Relaxed surfaces of MnFe2Co3 (P-3m1)

Miller indices refer to the conventional cell with roughly a = 4.0 Å, c = 4.9 Å. A slab's termination, or an adsorbate's site, needn't be the most stable one. Unless it was free, the lattice is the bulk crystal's, which may come from another functional.

A (10-12) slab with N added as an adsorbate (Co30Fe20Mn10N, net moment 143.8 μB), relaxed in r2SCAN with the first 36 atoms held:
61
Lattice="8.0428 0 0 0 8.5312 0 0 0 22.3703" pbc="T T F"
Mn 0 2.855 5.83
Mn 4.021 2.855 5.83
Co 2.011 1.369 5.915
Co 6.032 1.369 5.915
Co 2.011 7.096 5.93
Co 6.032 7.096 5.93
Co 2.011 4.344 5.963
Co 6.032 4.344 5.963
Fe 0 5.705 5.989
Fe 4.021 5.705 5.989
Fe 0 8.518 6.006
Fe 4.021 8.518 6.006
Mn 2.011 0.004 7.923
Mn 6.032 0.004 7.923
Co 0 1.446 7.938
Co 4.021 1.446 7.938
Fe 2.011 2.836 7.869
Fe 6.032 2.836 7.869
Co 0 4.259 7.918
Co 4.021 4.259 7.918
Fe 2.011 5.696 7.937
Fe 6.032 5.696 7.937
Co 0 7.099 7.921
Co 4.021 7.099 7.921
Fe 0 0.002 9.936
Fe 4.021 0.002 9.936
Co 2.011 1.423 9.935
Co 6.032 1.423 9.935
Fe 0 2.845 9.935
Fe 4.021 2.845 9.935
Co 2.011 4.244 9.905
Co 6.032 4.244 9.905
Mn 0 5.689 9.935
Mn 4.021 5.689 9.935
Co 2.011 7.134 9.966
Co 6.032 7.134 9.966
Fe 2.011 0.011 11.927
Mn 2.011 2.867 11.917
Co 4.029 4.279 11.948
Co 8.036 4.279 11.948
Fe 2.011 5.654 11.905
Fe 6.033 5.686 11.937
Fe 6.033 0.009 12.016
Co 0.009 1.395 11.95
Co 4.013 1.395 11.95
Mn 6.033 2.836 11.952
Co 0.01 7.123 11.972
Co 4.013 7.123 11.972
Co 2.014 1.537 13.92
Fe 4.029 2.855 13.872
Fe 8.036 2.851 13.874
Co 2.012 4.277 13.883
Co 6.034 4.282 13.926
Fe 4.032 5.675 13.892
Fe 8.035 5.675 13.892
Co 2.013 6.98 13.874
Co 6.034 7.056 13.911
Co 6.038 1.447 13.962
Mn 0.043 8.517 14.157
Mn 3.981 8.516 14.153
N 2.011 8.513 14.794

A (10-12) slab with O added as an adsorbate (Co30Fe20Mn10O, net moment 145.2 μB), relaxed in r2SCAN with the first 36 atoms held:
61
Lattice="8.0428 0 0 0 8.5312 0 0 0 22.3703" pbc="T T F"
Mn 0 2.855 5.83
Mn 4.021 2.855 5.83
Co 2.011 1.369 5.915
Co 6.032 1.369 5.915
Co 2.011 7.096 5.93
Co 6.032 7.096 5.93
Co 2.011 4.344 5.963
Co 6.032 4.344 5.963
Fe 0 5.705 5.989
Fe 4.021 5.705 5.989
Fe 0 8.518 6.006
Fe 4.021 8.518 6.006
Mn 2.011 0.004 7.923
Mn 6.032 0.004 7.923
Co 0 1.446 7.938
Co 4.021 1.446 7.938
Fe 2.011 2.836 7.869
Fe 6.032 2.836 7.869
Co 0 4.259 7.918
Co 4.021 4.259 7.918
Fe 2.011 5.696 7.937
Fe 6.032 5.696 7.937
Co 0 7.099 7.921
Co 4.021 7.099 7.921
Fe 0 0.002 9.936
Fe 4.021 0.002 9.936
Co 2.011 1.423 9.935
Co 6.032 1.423 9.935
Fe 0 2.845 9.935
Fe 4.021 2.845 9.935
Co 2.011 4.244 9.905
Co 6.032 4.244 9.905
Mn 0 5.689 9.935
Mn 4.021 5.689 9.935
Co 2.011 7.134 9.966
Co 6.032 7.134 9.966
Co -0.001 1.4 11.919
Co -0.001 4.286 11.936
Fe 2.014 5.681 11.923
Fe 6.029 5.681 11.921
Co -0.001 7.109 11.944
Fe 2.005 0.015 12.005
Fe 6.036 0.017 12.007
Co 4.02 1.402 11.952
Mn 2.002 2.839 11.953
Mn 6.04 2.838 11.955
Co 4.021 4.268 11.955
Co 4.021 7.124 11.952
Fe 4.017 2.859 13.866
Fe 0 2.955 13.915
Co 2.03 4.3 13.917
Co 6.013 4.303 13.912
Fe 4.02 5.685 13.879
Fe 8.041 5.673 13.871
Co 2.023 7.023 13.892
Co 6.021 7.025 13.889
Mn 4.021 0.005 14.04
Co 1.937 1.464 14.007
Co 6.098 1.469 14.019
Mn 0 8.425 14.037
O 8.029 1.47 15.039

A (10-12) slab with O added as an adsorbate (Co30Fe20Mn10O, net moment 145.2 μB), relaxed in r2SCAN with the first 36 atoms held:
61
Lattice="8.0428 0 0 0 8.5312 0 0 0 22.3703" pbc="T T F"
Mn 0 2.855 5.83
Mn 4.021 2.855 5.83
Co 2.011 1.369 5.915
Co 6.032 1.369 5.915
Co 2.011 7.096 5.93
Co 6.032 7.096 5.93
Co 2.011 4.344 5.963
Co 6.032 4.344 5.963
Fe 0 5.705 5.989
Fe 4.021 5.705 5.989
Fe 0 8.518 6.006
Fe 4.021 8.518 6.006
Mn 2.011 0.004 7.923
Mn 6.032 0.004 7.923
Co 0 1.446 7.938
Co 4.021 1.446 7.938
Fe 2.011 2.836 7.869
Fe 6.032 2.836 7.869
Co 0 4.259 7.918
Co 4.021 4.259 7.918
Fe 2.011 5.696 7.937
Fe 6.032 5.696 7.937
Co 0 7.099 7.921
Co 4.021 7.099 7.921
Fe 0 0.002 9.936
Fe 4.021 0.002 9.936
Co 2.011 1.423 9.935
Co 6.032 1.423 9.935
Fe 0 2.845 9.935
Fe 4.021 2.845 9.935
Co 2.011 4.244 9.905
Co 6.032 4.244 9.905
Mn 0 5.689 9.935
Mn 4.021 5.689 9.935
Co 2.011 7.134 9.966
Co 6.032 7.134 9.966
Fe 2.011 0.011 11.932
Co 0.008 1.391 11.947
Co 4.014 1.391 11.947
Mn 6.032 2.835 11.948
Mn 2.011 2.852 11.93
Co 4.025 4.278 11.94
Co 8.039 4.278 11.94
Fe 2.011 5.67 11.92
Fe 6.032 5.687 11.932
Fe 6.032 0.009 12.024
Co 0.008 7.128 11.969
Co 4.014 7.128 11.969
Fe 4.03 2.861 13.856
Fe 8.034 2.861 13.856
Co 2.011 4.278 13.888
Co 6.032 4.281 13.925
Fe 4.034 5.667 13.875
Fe 8.031 5.667 13.875
Co 2.011 6.972 13.915
Co 6.032 7.041 13.91
Co 2.011 1.546 13.964
Co 6.032 1.465 13.961
Mn 0.022 8.518 14.159
Mn 4 8.518 14.159
O 2.011 8.513 14.967
